Relaxed structures from a DFT study of a stack of amorphous HfO2 on monolayer MoS2

They can include metastable forms and reference structures, such as a clean host or a free molecule. Learned potentials proposed many of the starting structures, and made any amorphous part.

A periodic cell (H8Hf46Mo16O96S32), relaxed in r2SCAN+rVV10:
198
Lattice="12.6898 0 0 0 10.9897 0 0 0 19.6023" pbc="T T T"
S 1.373 1.398 1.542
S 4.52 1.405 1.546
S 7.691 1.4 1.507
S 10.896 1.406 1.534
S 6.104 4.142 1.525
S 9.307 4.128 1.516
S 12.488 4.131 1.526
S 1.381 6.887 1.521
S 7.693 6.891 1.498
S 10.894 6.876 1.481
S 12.498 9.65 1.489
S 2.966 9.655 1.532
S 6.109 9.654 1.547
S 9.302 9.667 1.508
S 2.947 4.14 1.567
S 4.512 6.909 1.56
Mo 9.292 5.978 3.043
Mo 10.904 8.717 3.026
Mo 2.945 0.484 3.11
Mo 6.118 0.49 3.094
Mo 9.286 0.494 3.066
Mo 12.473 0.469 3.083
Mo 1.364 3.222 3.116
Mo 4.538 3.23 3.109
Mo 7.706 3.233 3.064
Mo 10.891 3.238 3.09
Mo 2.95 5.977 3.109
Mo 6.122 5.981 3.077
Mo 12.476 5.975 3.066
Mo 1.375 8.721 3.068
Mo 4.538 8.733 3.106
Mo 7.706 8.722 3.058
S 7.707 1.411 4.635
S 10.86 1.39 4.636
S 6.141 4.156 4.639
S 9.29 4.163 4.624
S 12.464 4.166 4.649
S 1.359 6.896 4.645
S 7.72 6.898 4.614
S 10.868 6.894 4.586
S 9.313 9.614 4.569
S 12.474 9.61 4.602
S 1.339 1.377 4.654
S 4.537 1.397 4.668
S 2.96 4.147 4.678
S 4.552 6.894 4.656
S 2.941 9.632 4.657
S 6.142 9.64 4.654
H 9.011 10.11 6.68
H 11.224 7.437 6.995
O 2.473 2.039 7.219
H 9.006 3.406 7.151
O 12.046 2.576 7.33
O 11.877 10.663 7.261
H 6.275 5.428 7.418
O 12.111 7.514 7.369
O 9.128 10.793 7.35
Hf 10.706 1.196 7.546
O 6.687 6.302 7.54
O 1.57 4.764 7.603
O 3.619 6.622 7.617
O 5.306 3.874 7.776
O 4.286 9.794 7.812
O 8.931 2.81 7.916
O 1.883 9.779 7.958
Hf 3.078 0.517 8.313
O 5.148 1.088 8.254
Hf 1.021 2.853 8.336
Hf 3.574 4.728 8.259
O 10.995 4.985 8.34
Hf 12.637 9.29 8.403
O 7.545 8.973 8.472
Hf 0.08 5.819 8.562
Hf 3.233 8.22 8.629
Hf 6.569 2.588 8.65
Hf 5.958 10.208 8.841
O 1.275 7.511 9.053
O 7.479 0.672 9.243
O 1.017 1.109 9.29
Hf 7.181 7.038 9.254
O 10.451 0.713 9.441
O 9.092 6.429 9.419
O 10.684 8.845 9.406
Hf 9.078 10.058 9.403
O 2.958 3.196 9.571
O 7.452 4.403 9.551
Hf 9.586 4.397 9.607
O 5.275 8.083 9.568
O 0.569 4.256 9.898
O 3.681 5.554 10.144
O 3.146 0.177 10.316
O 12.171 6.544 10.44
O 0.421 9.702 10.356
O 5.927 2.537 10.515
O 11.103 3.189 10.576
O 3.036 8.289 10.76
O 8.421 8.537 10.845
O 5.769 10.571 10.775
Hf 10.193 7.351 10.937
O 8.538 2.651 11.006
O 6.48 6.224 11.089
Hf 1.144 0.519 11.187
Hf 0.858 7.932 11.173
Hf 10.292 1.566 11.32
Hf 4.597 6.966 11.296
O 8.857 10.93 11.312
Hf 7.083 1.063 11.422
Hf 2.917 3.996 11.432
O 10.237 5.337 11.377
Hf 6.825 4.162 11.549
Hf 12.181 4.673 11.631
Hf 4.016 10.186 11.853
O 1.494 5.437 11.957
O 1.77 2.302 12.084
O 11.623 8.263 12.126
O 12.029 0.758 12.199
O 4.862 4.26 12.269
O 5.221 8.601 12.481
O 2.053 10.244 12.486
Hf 8.246 9.299 12.759
O 4.522 0.622 13.048
O 6.841 2.437 13.035
O 8.181 4.681 13.027
O 9.267 7.395 12.985
O 1.493 7.888 13.032
O 3.742 6.555 13.138
O 7.12 10.882 13.179
O 9.794 1.695 13.3
O 12.295 3.579 13.363
O 9.942 9.834 13.52
O 12.184 6.153 13.642
O 2.77 4.027 13.674
Hf 1.777 6.075 13.985
Hf 11.17 0.358 14.139
Hf 1.313 2.596 14.136
Hf 11.049 7.942 14.058
O 6.012 5.959 14.187
Hf 8.525 3.022 14.279
Hf 5.019 7.755 14.332
Hf 5.887 0.892 14.446
Hf 4.63 4.472 14.436
Hf 8.047 6.29 14.387
O 7.179 8.323 14.391
Hf 1.594 9.456 14.381
O 12.244 9.588 14.554
O 1.699 0.543 14.664
O 3.55 9.105 14.834
O 4.779 2.51 15.128
O 9.989 6.173 15.128
Hf 11.559 4.783 15.165
O 12.436 1.763 15.346
O 0.929 4.567 15.317
O 1.364 7.536 15.377
O 7.515 1.795 15.535
O 10.178 3.275 15.459
O 7.804 4.533 15.507
O 3.429 5.829 15.47
O 5.702 10.307 15.666
O 10.174 0.54 15.813
O 9.909 8.719 15.876
O 2.256 2.599 16.104
O 11.981 6.565 16.394
O 5.241 7.804 16.36
O 7.844 6.934 16.469
O 5.281 4.509 16.596
Hf 7.081 8.9 16.584
O 1.634 9.68 16.642
Hf 1.271 0.724 16.713
Hf 3.892 9.519 16.844
Hf 11.216 2.096 17.035
Hf 4.225 2.467 17.092
Hf 10.162 7.117 17.101
O 11.824 4.098 17.155
Hf 0.816 7.737 17.241
O 8.07 10.536 17.166
O 3.335 0.535 17.293
Hf 1.217 3.991 17.287
Hf 7.193 5.076 17.323
O 12.065 0.128 17.408
Hf 3.798 5.996 17.44
Hf 10.25 10.19 17.356
Hf 7.739 1.561 17.504
O 1.616 5.932 17.842
O 3.061 7.921 17.799
O 5.792 1.577 17.916
O 11.594 8.47 17.93
O 0.536 2.221 18.009
O 3.241 4.007 18.047
O 7.819 3.445 18.143
O 5.648 9.438 18.14
O 9.739 1.285 18.194
O 9.165 5.664 18.221
O 8.935 8.509 18.245
O 5.667 6.108 18.508
H 5.844 10.304 18.53
H 9.541 4.874 18.627
H 5.827 6.926 18.994
H 8.805 8.328 19.181

A periodic cell (H8Hf46Mo16O96S32), relaxed in HSE06+D3(BJ):
198
Lattice="12.6898 0 0 0 10.9897 0 0 0 19.6023" pbc="T T T"
S 7.629 1.382 1.538
S 6.042 4.123 1.545
S 9.239 4.116 1.546
S 12.412 4.115 1.549
S 1.306 6.869 1.538
S 7.63 6.876 1.528
S 10.822 6.862 1.517
S 2.893 9.636 1.546
S 12.419 9.634 1.519
S 1.299 1.378 1.559
S 4.454 1.383 1.558
S 10.824 1.389 1.567
S 2.875 4.119 1.574
S 4.448 6.888 1.569
S 6.043 9.633 1.564
S 9.228 9.646 1.55
Mo 10.833 8.701 3.044
Mo 2.877 0.466 3.101
Mo 6.048 0.469 3.091
Mo 9.217 0.476 3.081
Mo 12.406 0.453 3.089
Mo 1.295 3.204 3.108
Mo 4.468 3.211 3.098
Mo 7.638 3.215 3.071
Mo 10.822 3.222 3.098
Mo 2.88 5.957 3.095
Mo 6.052 5.961 3.076
Mo 9.223 5.962 3.058
Mo 12.407 5.957 3.07
Mo 1.304 8.703 3.066
Mo 4.466 8.713 3.097
Mo 7.632 8.703 3.069
S 1.28 1.363 4.632
S 4.466 1.38 4.637
S 7.631 1.392 4.62
S 10.799 1.376 4.623
S 2.89 4.129 4.642
S 6.063 4.136 4.615
S 9.219 4.144 4.613
S 12.402 4.148 4.628
S 1.296 6.878 4.617
S 4.475 6.874 4.625
S 7.643 6.878 4.603
S 10.805 6.876 4.582
S 2.873 9.614 4.628
S 6.062 9.622 4.632
S 9.237 9.597 4.567
S 12.411 9.595 4.589
H 9.038 10.123 6.672
H 11.267 7.442 6.947
H 9.016 3.411 7.137
O 2.476 2.04 7.216
O 12.055 2.579 7.331
O 12.136 7.527 7.348
O 11.885 10.672 7.255
O 9.144 10.796 7.348
H 6.292 5.44 7.448
Hf 10.718 1.203 7.542
O 1.587 4.775 7.612
O 6.719 6.304 7.555
O 3.623 6.632 7.644
O 5.318 3.895 7.801
O 4.293 9.813 7.819
O 8.949 2.821 7.9
O 1.891 9.793 7.951
Hf 3.081 0.528 8.312
O 5.159 1.102 8.254
Hf 1.033 2.867 8.329
Hf 3.586 4.742 8.287
O 10.999 5.021 8.331
Hf 12.645 9.3 8.395
O 7.551 8.995 8.482
Hf 0.089 5.834 8.56
Hf 3.235 8.242 8.624
Hf 6.577 2.601 8.66
Hf 5.965 10.231 8.842
O 1.274 7.535 9.051
O 7.487 0.682 9.246
O 1.046 1.129 9.294
Hf 7.195 7.066 9.258
O 10.458 0.721 9.437
O 9.093 6.436 9.433
O 10.697 8.85 9.399
Hf 9.095 10.067 9.401
O 2.951 3.219 9.583
O 7.484 4.38 9.563
Hf 9.61 4.413 9.6
O 5.287 8.097 9.565
O 0.541 4.265 9.874
O 3.711 5.541 10.176
O 3.159 0.181 10.317
O 0.43 9.723 10.347
O 12.201 6.555 10.446
O 5.947 2.543 10.525
O 11.099 3.199 10.583
O 3.049 8.294 10.743
O 8.449 8.546 10.849
O 5.782 10.577 10.774
Hf 10.216 7.357 10.931
O 8.548 2.643 11.03
O 6.483 6.222 11.071
Hf 1.167 0.53 11.184
Hf 0.87 7.961 11.169
Hf 10.303 1.572 11.32
Hf 4.612 6.988 11.285
O 8.873 10.934 11.309
Hf 7.1 1.067 11.426
O 10.264 5.351 11.368
Hf 2.966 3.987 11.461
Hf 6.852 4.16 11.558
Hf 12.203 4.677 11.626
Hf 4.037 10.205 11.857
O 1.518 5.398 11.963
O 1.805 2.299 12.095
O 11.643 8.269 12.118
O 12.048 0.773 12.191
O 4.901 4.235 12.297
O 5.214 8.606 12.485
O 2.07 10.241 12.477
Hf 8.278 9.307 12.761
O 4.556 0.638 13.042
O 6.873 2.433 13.045
O 8.201 4.687 13.038
O 9.29 7.407 12.988
O 1.526 7.88 13.018
O 3.774 6.539 13.129
O 7.139 10.879 13.173
O 9.822 1.7 13.3
O 12.325 3.589 13.361
O 9.97 9.84 13.519
O 12.21 6.161 13.65
O 2.802 4.025 13.684
Hf 1.8 6.073 13.976
Hf 11.072 7.955 14.048
Hf 11.2 0.365 14.129
Hf 1.336 2.602 14.135
O 6.042 5.966 14.195
Hf 8.557 3.03 14.282
Hf 5.034 7.749 14.326
Hf 5.918 0.905 14.44
Hf 4.658 4.481 14.443
Hf 8.076 6.3 14.399
O 7.198 8.326 14.385
Hf 1.618 9.452 14.373
O 12.274 9.597 14.525
O 1.716 0.538 14.66
O 3.572 9.104 14.829
O 4.811 2.514 15.138
O 10.024 6.194 15.131
Hf 11.591 4.793 15.167
O 12.464 1.764 15.338
O 0.958 4.563 15.313
O 10.21 3.287 15.448
O 1.365 7.539 15.363
O 7.546 1.802 15.535
O 7.84 4.549 15.513
O 3.457 5.845 15.464
O 5.724 10.317 15.658
O 10.21 0.544 15.804
O 9.982 8.719 15.873
O 2.279 2.591 16.099
O 12.014 6.529 16.434
O 5.256 7.821 16.354
O 7.868 6.959 16.478
O 5.306 4.525 16.593
Hf 7.079 8.919 16.573
O 1.664 9.677 16.631
Hf 1.3 0.721 16.704
Hf 3.906 9.513 16.837
Hf 11.249 2.09 17.025
Hf 4.25 2.455 17.094
O 11.859 4.077 17.148
Hf 10.207 7.126 17.11
Hf 0.851 7.725 17.236
O 8.099 10.53 17.158
O 3.356 0.533 17.291
Hf 1.244 3.983 17.282
Hf 7.222 5.086 17.326
Hf 10.288 10.193 17.341
O 12.094 0.133 17.403
Hf 3.82 5.988 17.439
Hf 7.767 1.561 17.502
O 1.657 5.919 17.841
O 3.078 7.916 17.792
O 5.821 1.573 17.914
O 11.655 8.466 17.925
O 0.57 2.213 18
O 3.268 3.996 18.036
O 7.834 3.446 18.133
O 5.661 9.466 18.131
O 9.764 1.284 18.179
O 9.191 5.668 18.219
O 9.027 8.531 18.263
O 5.683 6.095 18.515
H 5.842 10.344 18.49
H 9.561 4.881 18.624
H 5.844 6.877 19.048
H 8.929 8.412 19.208
